Relaxed structures from a DFT study of Ru substituting for Si at the (110) twin boundary in MnP-type NiSi

They can include metastable forms and reference structures, such as a clean host or a free molecule. Learned potentials proposed many of the starting structures, and made any amorphous part.

A bicrystal and its third vector (Ni36RuSi35), relaxed in r2SCAN:
72
Lattice="5.5689 0 0.0034 0 6.1081 -0.0085 0.0153 -0.0348 25.0706" pbc="T T T"
Ni 5.251 5.514 0.006
Si 4.6 3.296 0.408
Si 3.803 0.886 0.971
Ni 0.378 1.604 1.332
Ni 3.102 4.817 1.299
Si 0.944 5.455 1.93
Si 1.881 3.068 2.237
Ni 5.212 3.75 2.73
Ni 2.447 0.782 2.858
Si 4.652 1.525 3.27
Si 3.705 5.155 3.628
Ni 3.118 2.931 4.198
Ni 0.334 5.913 4.156
Si 0.933 3.657 4.649
Si 1.84 1.227 5.081
Ni 5.217 1.96 5.523
Ni 2.438 5.077 5.57
Si 4.633 5.793 6.065
Si 3.703 3.366 6.473
Ni 0.326 4.078 6.946
Ni 3.122 1.101 6.976
Si 0.925 1.842 7.445
Si 1.818 5.509 7.842
Ni 5.227 0.135 8.318
Ni 2.437 3.256 8.391
Si 4.644 4.054 8.932
Si 3.728 1.569 9.202
Ni 0.319 2.313 9.661
Ni 3.093 5.477 9.689
Si 0.85 6.049 10.32
Si 1.941 3.802 10.665
Ni 2.338 1.556 10.99
Ni 5.296 4.18 11.303
Si 4.547 1.924 11.549
Ru 3.634 5.893 12.327
Ni 0.558 0.574 12.527
Ni 3.155 3.401 12.592
Si 0.994 2.76 12.927
Si 1.83 5.114 13.531
Ni 5.249 4.401 13.893
Ni 2.432 1.35 14.05
Si 4.656 0.588 14.343
Si 3.746 2.999 14.851
Ni 0.351 2.275 15.278
Ni 3.168 5.273 15.38
Si 0.938 4.521 15.823
Si 1.867 0.869 16.232
Ni 5.244 0.14 16.669
Ni 2.467 3.121 16.753
Si 4.669 2.378 17.224
Si 3.749 4.833 17.617
Ni 0.371 4.093 18.092
Ni 3.146 0.977 18.152
Si 0.939 0.249 18.601
Si 1.871 2.684 19.013
Ni 5.253 1.962 19.517
Ni 2.465 4.947 19.534
Si 4.655 4.223 19.983
Si 3.744 0.535 20.433
Ni 3.152 2.795 20.912
Ni 0.366 5.925 20.875
Si 0.959 2.039 21.449
Si 1.904 4.519 21.798
Ni 5.262 3.772 22.207
Ni 2.459 0.634 22.35
Si 4.696 6.055 22.826
Si 3.762 2.338 23.143
Ni 3.197 4.591 23.738
Ni 0.35 1.694 23.77
Si 1.049 3.873 24.096
Si 1.845 0.172 24.666
Ni 2.496 2.391 25.064
